Relaxed structures from a DFT study of interstitial W at the 90° Shockley partial in Si (Fd-3m)

They can include metastable forms and reference structures, such as a clean host or a free molecule. Learned potentials proposed many of the starting structures, and made any amorphous part.

The defect in the dipole's cell (Si576W), relaxed in r2SCAN:
577
Lattice="18.8602 -18.9094 0.0129 21.0645 18.9094 -0.0214 0 0 15.3992" pbc="T T T"
Si 19.64 -16.151 0.018
Si 21.828 -15.349 0.02
Si 21.739 -12.992 0.014
Si 17.3 -12.201 0.017
Si 23.924 -12.162 0.013
Si 10.54 -9.848 0.029
Si 17.261 -9.836 0.013
Si 23.899 -9.821 0.009
Si 19.487 -9.052 0.013
Si 19.518 -6.692 0.012
Si 26.127 -6.701 0
Si 8.258 -5.878 0.009
Si 15.07 -5.895 0.006
Si 21.746 -5.903 0.009
Si 28.339 -5.934 0.022
Si 28.382 -3.589 0.029
Si 15.169 -3.529 0.005
Si 21.851 -3.544 0.009
Si 3.679 -2.757 0.02
Si 17.442 -2.756 0.005
Si 24.086 -2.755 0.001
Si 17.74 -0.406 0.013
Si 1.081 0.395 0.03
Si 19.978 0.397 -0.005
Si 20.261 2.747 0.005
Si 34.012 2.719 -0.001
Si 7.34 2.791 0.002
Si 13.745 2.895 0.017
Si 29.342 3.403 0.008
Si 22.511 3.542 0.004
Si 36.227 3.544 0
Si 15.955 3.605 0.007
Si 16.016 5.94 0.009
Si 22.618 5.9 0.005
Si 18.227 6.71 0.003
Si 24.863 6.673 0.013
Si 31.61 6.675 -0.003
Si 24.897 9.041 0.006
Si 11.644 9.062 -0.009
Si 18.249 9.056 0.005
Si 13.849 9.826 0.026
Si 20.457 9.848 -0.001
Si 27.131 9.829 0.021
Si 20.422 12.204 -0.003
Si 27.103 12.205 0.002
Si 16.02 12.941 -0.01
Si 22.631 12.994 -0.004
Si 22.536 15.353 -0.007
Si 18.103 16.134 -0.011
Si 3.348 -0.398 0.081
Si 7.63 0.428 0.072
Si 13.826 12.159 0.058
Si 30.593 -2.847 0.159
Si 13.35 0.613 0.263
Si 31.13 -0.598 0.663
Si 11.136 0.617 1.255
Si 33.332 -0.594 1.664
Si 11.721 -3.421 1.807
Si 10.579 2.868 1.76
Si 16.322 -16.148 1.941
Si 18.523 -15.348 1.944
Si 18.424 -12.991 1.94
Si 25.025 -12.96 1.923
Si 13.948 -12.253 1.946
Si 20.631 -12.199 1.938
Si 13.885 -9.854 1.933
Si 20.596 -9.844 1.934
Si 27.187 -9.82 1.907
Si 16.132 -9.065 1.941
Si 29.405 -9.095 1.927
Si 9.429 -9.018 1.945
Si 22.804 -9.046 1.935
Si 29.401 -6.775 1.933
Si 16.165 -6.686 1.943
Si 22.831 -6.697 1.933
Si 9.434 -6.622 1.932
Si 18.413 -5.909 1.938
Si 25.046 -5.917 1.926
Si 11.689 -5.818 1.871
Si 25.131 -3.568 1.928
Si 4.833 -3.533 1.949
Si 18.517 -3.545 1.941
Si 33.747 -2.886 1.927
Si 20.768 -2.754 1.931
Si 14.058 -2.699 1.909
Si 27.579 -0.451 1.885
Si 21.045 -0.402 1.913
Si 23.316 0.387 1.863
Si 37.709 0.401 1.914
Si 23.618 2.736 1.918
Si 4.076 2.76 1.934
Si 16.968 2.756 1.937
Si 32.705 3.319 1.913
Si 19.195 3.545 1.933
Si 25.907 3.484 1.914
Si 6.227 3.607 1.905
Si 12.713 3.73 1.922
Si 19.298 5.9 1.929
Si 25.988 5.852 1.924
Si 32.778 5.864 1.939
Si 12.736 6.037 1.931
Si 14.951 6.739 1.935
Si 21.522 6.696 1.928
Si 8.343 6.767 1.863
Si 28.282 9.031 1.938
Si 14.955 9.066 1.946
Si 21.557 9.056 1.927
Si 17.154 9.847 1.929
Si 23.782 9.844 1.926
Si 17.118 12.189 1.927
Si 23.756 12.21 1.924
Si 19.309 12.988 1.923
Si 25.979 13.01 1.927
Si 19.211 15.339 1.914
Si 21.396 16.142 1.916
Si 21.081 18.501 1.926
Si 31.593 -6.007 2.02
Si 27.347 -2.804 1.957
Si 7.057 -2.704 1.957
Si 14.531 -0.372 2.01
Si 4.478 0.414 2.001
Si 16.749 0.402 1.961
Si 30.419 2.551 2.004
W 30.489 5.017 1.967
Si 28.226 6.644 1.965
Si 31.575 -3.681 2.088
Si 6.792 -0.338 2.107
Si 29.77 0.295 2.34
Si 11.235 -0.34 3.463
Si 34.252 0.343 3.677
Si 9.469 3.683 3.695
Si 26.089 -9.072 3.84
Si 12.794 -6.626 3.826
Si 24.072 -2.762 3.848
Si 10.659 -2.646 3.755
Si 24.291 -0.408 3.824
Si 36.564 -0.417 3.785
Si 1.102 0.403 3.846
Si 26.506 0.371 3.778
Si 33.973 2.714 3.823
Si 13.687 2.783 3.828
Si 22.525 3.539 3.845
Si 36.206 3.524 3.837
Si 22.628 5.903 3.848
Si 9.451 6.008 3.764
Si 24.875 6.68 3.84
Si 24.915 9.056 3.843
Si 27.153 9.861 3.85
Si 20.413 12.194 3.848
Si 27.146 12.254 3.846
Si 22.621 12.984 3.846
Si 22.519 15.34 3.841
Si 18.108 16.145 3.838
Si 19.647 -16.147 3.869
Si 21.832 -15.343 3.87
Si 15.077 -13.021 3.88
Si 21.735 -12.993 3.863
Si 17.296 -12.213 3.866
Si 23.927 -12.195 3.858
Si 23.89 -9.853 3.856
Si 10.538 -9.847 3.859
Si 17.262 -9.849 3.862
Si 19.487 -9.061 3.859
Si 12.771 -9.025 3.851
Si 19.52 -6.702 3.858
Si 26.092 -6.745 3.851
Si 28.307 -6.043 3.855
Si 15.055 -5.867 3.865
Si 21.744 -5.907 3.856
Si 8.321 -5.798 3.867
Si 28.328 -3.736 3.865
Si 21.847 -3.552 3.852
Si 34.817 -3.611 3.876
Si 15.129 -3.49 3.87
Si 8.31 -3.384 3.856
Si 3.654 -2.767 3.865
Si 17.422 -2.742 3.867
Si 3.334 -0.406 3.871
Si 17.725 -0.393 3.922
Si 13.432 0.426 3.901
Si 19.996 0.396 3.872
Si 20.274 2.747 3.855
Si 26.994 2.701 3.86
Si 7.296 2.893 3.857
Si 15.903 3.554 3.857
Si 15.994 5.906 3.859
Si 18.209 6.687 3.853
Si 31.616 6.679 3.884
Si 11.643 6.773 3.852
Si 18.238 9.038 3.851
Si 11.639 9.092 3.859
Si 13.857 9.817 3.877
Si 20.446 9.837 3.852
Si 13.841 12.14 3.909
Si 16.019 12.956 3.86
Si 30.463 -2.875 4.027
Si 29.317 3.44 4.009
Si 29.33 5.829 3.98
Si 7.704 0.603 4.124
Si 29.901 -0.629 4.552
Si 9.907 0.608 5.124
Si 27.684 -0.617 5.525
Si 10.446 2.852 5.628
Si 11.711 -3.431 5.74
Si 33.42 -0.436 5.71
Si 37.697 0.392 5.705
Si 8.357 6.747 5.715
Si 21.102 18.508 5.743
Si 16.299 -16.158 5.786
Si 18.507 -15.358 5.792
Si 18.417 -13 5.794
Si 25.024 -12.945 5.797
Si 13.938 -12.208 5.791
Si 20.624 -12.209 5.79
Si 20.587 -9.854 5.787
Si 13.912 -9.832 5.772
Si 27.195 -9.83 5.76
Si 22.795 -9.062 5.78
Si 29.4 -9.067 5.795
Si 9.431 -9.035 5.793
Si 16.148 -9.049 5.783
Si 16.18 -6.681 5.779
Si 22.815 -6.716 5.782
Si 29.398 -6.745 5.803
Si 9.434 -6.637 5.79
Si 31.602 -6.003 5.844
Si 18.424 -5.907 5.782
Si 25.026 -5.946 5.776
Si 11.682 -5.827 5.765
Si 4.818 -3.551 5.781
Si 25.086 -3.612 5.778
Si 18.531 -3.548 5.78
Si 27.294 -2.9 5.769
Si 20.781 -2.753 5.779
Si 33.708 -2.798 5.783
Si 7.027 -2.707 5.772
Si 14.019 -2.693 5.819
Si 21.063 -0.404 5.791
Si 4.318 0.408 5.822
Si 16.59 0.408 5.846
Si 23.301 0.4 5.772
Si 16.956 2.75 5.785
Si 23.605 2.749 5.777
Si 4.079 2.772 5.783
Si 19.191 3.538 5.776
Si 25.883 3.52 5.771
Si 32.86 3.505 5.785
Si 6.236 3.63 5.801
Si 12.659 3.584 5.755
Si 12.704 5.929 5.763
Si 19.296 5.897 5.777
Si 25.966 5.885 5.775
Si 32.786 5.871 5.777
Si 14.916 6.696 5.784
Si 21.524 6.687 5.774
Si 28.213 6.69 5.839
Si 14.937 9.035 5.799
Si 21.557 9.047 5.773
Si 28.259 9.073 5.789
Si 17.145 9.816 5.776
Si 23.784 9.832 5.77
Si 17.12 12.158 5.772
Si 23.751 12.197 5.768
Si 19.306 12.986 5.771
Si 25.972 12.993 5.771
Si 19.215 15.343 5.766
Si 21.403 16.145 5.767
Si 31.582 -3.681 5.897
Si 6.526 -0.373 5.884
Si 14.268 -0.333 5.947
Si 30.646 2.677 5.873
Si 31.241 0.371 6.175
Si 9.814 -0.372 7.31
Si 26.772 0.328 7.541
Si 10.408 -2.68 7.597
Si 24.45 -0.413 7.64
Si 34.518 0.368 7.6
Si 9.465 3.676 7.588
Si 9.442 5.998 7.642
Si 19.641 -16.15 7.718
Si 21.829 -15.348 7.719
Si 15.074 -12.997 7.718
Si 21.74 -12.991 7.715
Si 17.294 -12.202 7.719
Si 23.924 -12.162 7.713
Si 10.551 -9.864 7.716
Si 17.262 -9.837 7.714
Si 23.899 -9.82 7.709
Si 12.785 -9.051 7.7
Si 19.487 -9.053 7.712
Si 26.106 -9.039 7.686
Si 12.815 -6.665 7.676
Si 19.519 -6.692 7.712
Si 26.127 -6.7 7.7
Si 8.259 -5.879 7.713
Si 15.07 -5.895 7.706
Si 21.747 -5.903 7.708
Si 28.34 -5.933 7.722
Si 28.384 -3.588 7.729
Si 34.809 -3.637 7.684
Si 8.184 -3.507 7.701
Si 15.169 -3.529 7.705
Si 21.851 -3.544 7.709
Si 3.679 -2.757 7.72
Si 17.442 -2.756 7.705
Si 24.086 -2.755 7.701
Si 17.74 -0.406 7.713
Si 36.726 -0.413 7.663
Si 1.082 0.396 7.73
Si 19.978 0.398 7.695
Si 20.263 2.747 7.705
Si 27.028 2.689 7.661
Si 34.018 2.704 7.71
Si 7.34 2.791 7.701
Si 13.745 2.895 7.716
Si 29.336 3.423 7.73
Si 22.515 3.541 7.703
Si 36.226 3.548 7.704
Si 15.955 3.605 7.707
Si 29.373 5.821 7.722
Si 16.016 5.941 7.71
Si 22.618 5.9 7.704
Si 31.616 6.643 7.701
Si 11.647 6.739 7.683
Si 18.226 6.71 7.703
Si 24.864 6.675 7.706
Si 24.894 9.044 7.702
Si 11.644 9.061 7.691
Si 18.249 9.056 7.704
Si 13.85 9.824 7.725
Si 20.458 9.848 7.698
Si 27.127 9.835 7.719
Si 20.422 12.203 7.696
Si 27.102 12.209 7.705
Si 16.022 12.938 7.689
Si 22.631 12.993 7.695
Si 22.536 15.352 7.692
Si 18.105 16.132 7.689
Si 3.348 -0.398 7.781
Si 7.63 0.429 7.772
Si 13.827 12.157 7.758
Si 30.598 -2.856 7.855
Si 13.35 0.613 7.963
Si 31.138 -0.613 8.358
Si 11.136 0.617 8.954
Si 33.341 -0.609 9.36
Si 11.72 -3.424 9.507
Si 10.579 2.868 9.46
Si 16.327 -16.147 9.64
Si 18.526 -15.345 9.643
Si 18.424 -12.989 9.64
Si 25.025 -12.96 9.623
Si 13.899 -12.255 9.641
Si 20.631 -12.198 9.638
Si 13.893 -9.863 9.631
Si 20.597 -9.842 9.634
Si 27.187 -9.82 9.607
Si 16.132 -9.062 9.64
Si 29.405 -9.096 9.626
Si 9.434 -9.043 9.645
Si 22.806 -9.043 9.635
Si 29.4 -6.777 9.633
Si 16.167 -6.686 9.642
Si 22.834 -6.693 9.632
Si 9.436 -6.637 9.632
Si 18.414 -5.907 9.638
Si 25.05 -5.911 9.626
Si 11.687 -5.823 9.57
Si 25.14 -3.559 9.627
Si 4.833 -3.532 9.65
Si 18.518 -3.544 9.641
Si 33.749 -2.899 9.627
Si 20.769 -2.752 9.63
Si 14.057 -2.701 9.609
Si 21.047 -0.401 9.613
Si 27.612 -0.431 9.584
Si 23.318 0.388 9.564
Si 37.71 0.401 9.614
Si 23.624 2.737 9.617
Si 4.076 2.761 9.634
Si 16.969 2.756 9.636
Si 32.733 3.385 9.625
Si 19.196 3.545 9.632
Si 25.918 3.486 9.612
Si 6.227 3.608 9.605
Si 12.713 3.73 9.621
Si 32.724 5.801 9.626
Si 19.298 5.9 9.629
Si 25.992 5.863 9.62
Si 12.736 6.037 9.631
Si 14.95 6.739 9.635
Si 21.522 6.696 9.627
Si 8.343 6.767 9.562
Si 28.27 9.026 9.638
Si 14.955 9.067 9.646
Si 21.556 9.056 9.627
Si 17.155 9.846 9.629
Si 23.782 9.844 9.626
Si 17.118 12.188 9.627
Si 23.755 12.209 9.624
Si 19.31 12.987 9.623
Si 25.977 13.011 9.628
Si 19.212 15.337 9.615
Si 21.397 16.141 9.616
Si 21.081 18.5 9.626
Si 31.593 -6.012 9.72
Si 27.357 -2.788 9.657
Si 7.056 -2.703 9.657
Si 14.53 -0.373 9.71
Si 4.478 0.414 9.701
Si 16.748 0.401 9.661
Si 30.384 2.642 9.72
Si 28.255 6.624 9.657
Si 31.575 -3.688 9.789
Si 6.791 -0.338 9.807
Si 29.81 0.335 10.019
Si 11.234 -0.341 11.162
Si 34.252 0.333 11.376
Si 9.469 3.683 11.395
Si 26.089 -9.071 11.539
Si 12.776 -9.031 11.548
Si 12.792 -6.631 11.526
Si 24.075 -2.761 11.548
Si 10.659 -2.648 11.454
Si 24.295 -0.407 11.524
Si 36.565 -0.419 11.483
Si 1.102 0.404 11.546
Si 26.513 0.367 11.476
Si 33.991 2.701 11.519
Si 13.687 2.783 11.527
Si 22.527 3.537 11.544
Si 36.213 3.531 11.533
Si 22.628 5.902 11.546
Si 9.451 6.008 11.464
Si 24.875 6.681 11.541
Si 24.911 9.057 11.546
Si 20.413 12.193 11.549
Si 27.146 12.253 11.546
Si 22.621 12.983 11.547
Si 22.519 15.34 11.541
Si 18.108 16.143 11.537
Si 19.648 -16.147 11.568
Si 21.833 -15.342 11.57
Si 15.064 -13.012 11.561
Si 21.736 -12.992 11.562
Si 17.288 -12.214 11.563
Si 23.927 -12.195 11.558
Si 10.549 -9.871 11.568
Si 23.89 -9.852 11.556
Si 17.262 -9.849 11.56
Si 19.487 -9.061 11.559
Si 19.521 -6.701 11.557
Si 26.093 -6.743 11.55
Si 28.307 -6.041 11.554
Si 15.054 -5.87 11.565
Si 21.745 -5.906 11.556
Si 8.322 -5.801 11.564
Si 28.33 -3.734 11.563
Si 21.848 -3.551 11.552
Si 34.817 -3.615 11.578
Si 15.128 -3.492 11.57
Si 8.31 -3.386 11.554
Si 3.654 -2.766 11.565
Si 17.421 -2.743 11.567
Si 3.334 -0.406 11.571
Si 17.724 -0.393 11.622
Si 13.431 0.426 11.601
Si 19.996 0.395 11.572
Si 20.275 2.747 11.554
Si 26.988 2.694 11.575
Si 7.295 2.893 11.557
Si 15.903 3.554 11.557
Si 29.368 5.81 11.608
Si 15.994 5.906 11.559
Si 31.614 6.633 11.564
Si 18.209 6.687 11.553
Si 11.643 6.773 11.552
Si 18.238 9.038 11.551
Si 11.639 9.092 11.559
Si 13.856 9.817 11.578
Si 20.447 9.837 11.552
Si 27.151 9.86 11.553
Si 13.84 12.14 11.611
Si 16.02 12.953 11.561
Si 30.464 -2.873 11.723
Si 29.326 3.412 11.672
Si 7.704 0.603 11.824
Si 29.908 -0.622 12.227
Si 9.908 0.608 12.824
Si 27.695 -0.616 13.223
Si 10.446 2.852 13.328
Si 11.71 -3.433 13.439
Si 33.418 -0.437 13.412
Si 37.695 0.392 13.404
Si 8.357 6.748 13.414
Si 21.101 18.508 13.443
Si 16.301 -16.158 13.482
Si 18.508 -15.358 13.491
Si 18.416 -12.999 13.489
Si 25.024 -12.945 13.496
Si 13.934 -12.209 13.485
Si 20.624 -12.208 13.489
Si 20.587 -9.853 13.487
Si 13.911 -9.833 13.473
Si 27.195 -9.829 13.46
Si 22.795 -9.061 13.48
Si 29.4 -9.066 13.494
Si 9.432 -9.041 13.492
Si 16.147 -9.05 13.483
Si 16.179 -6.682 13.479
Si 22.816 -6.715 13.482
Si 29.397 -6.744 13.502
Si 9.434 -6.641 13.486
Si 31.601 -5.999 13.545
Si 18.424 -5.907 13.481
Si 25.027 -5.945 13.475
Si 11.681 -5.83 13.464
Si 4.818 -3.552 13.48
Si 25.088 -3.61 13.478
Si 18.531 -3.548 13.479
Si 27.297 -2.898 13.468
Si 20.781 -2.753 13.479
Si 33.706 -2.798 13.481
Si 7.026 -2.707 13.47
Si 14.018 -2.695 13.518
Si 21.064 -0.404 13.49
Si 4.318 0.408 13.522
Si 16.59 0.407 13.545
Si 23.302 0.399 13.472
Si 16.956 2.749 13.484
Si 23.602 2.748 13.48
Si 4.079 2.772 13.483
Si 19.191 3.538 13.476
Si 25.878 3.518 13.483
Si 32.863 3.504 13.471
Si 6.236 3.63 13.501
Si 12.659 3.584 13.454
Si 12.704 5.929 13.462
Si 19.297 5.897 13.476
Si 25.96 5.882 13.481
Si 32.78 5.869 13.489
Si 14.916 6.696 13.484
Si 21.525 6.687 13.473
Si 28.21 6.674 13.477
Si 14.937 9.035 13.499
Si 21.557 9.047 13.474
Si 28.261 9.062 13.49
Si 17.145 9.816 13.477
Si 23.784 9.831 13.475
Si 17.12 12.158 13.473
Si 23.752 12.197 13.469
Si 19.305 12.987 13.471
Si 25.972 12.993 13.471
Si 19.214 15.344 13.466
Si 21.403 16.145 13.467
Si 31.577 -3.675 13.599
Si 6.526 -0.373 13.583
Si 14.267 -0.333 13.647
Si 30.65 2.673 13.571
Si 31.236 0.366 13.868
Si 9.814 -0.372 15.009
Si 26.774 0.332 15.237
Si 10.408 -2.68 15.296
Si 24.452 -0.413 15.34
Si 34.512 0.376 15.302
Si 9.465 3.676 15.287
Si 9.443 5.998 15.341
Si 15.082 -13.004 15.401
Si 12.78 -9.049 15.398
Si 26.106 -9.04 15.385
Si 12.815 -6.664 15.376
Si 34.807 -3.633 15.385
Si 8.184 -3.506 15.398
Si 36.721 -0.41 15.363
Si 27.029 2.696 15.377
Si 29.323 5.841 15.374
Si 11.647 6.74 15.382
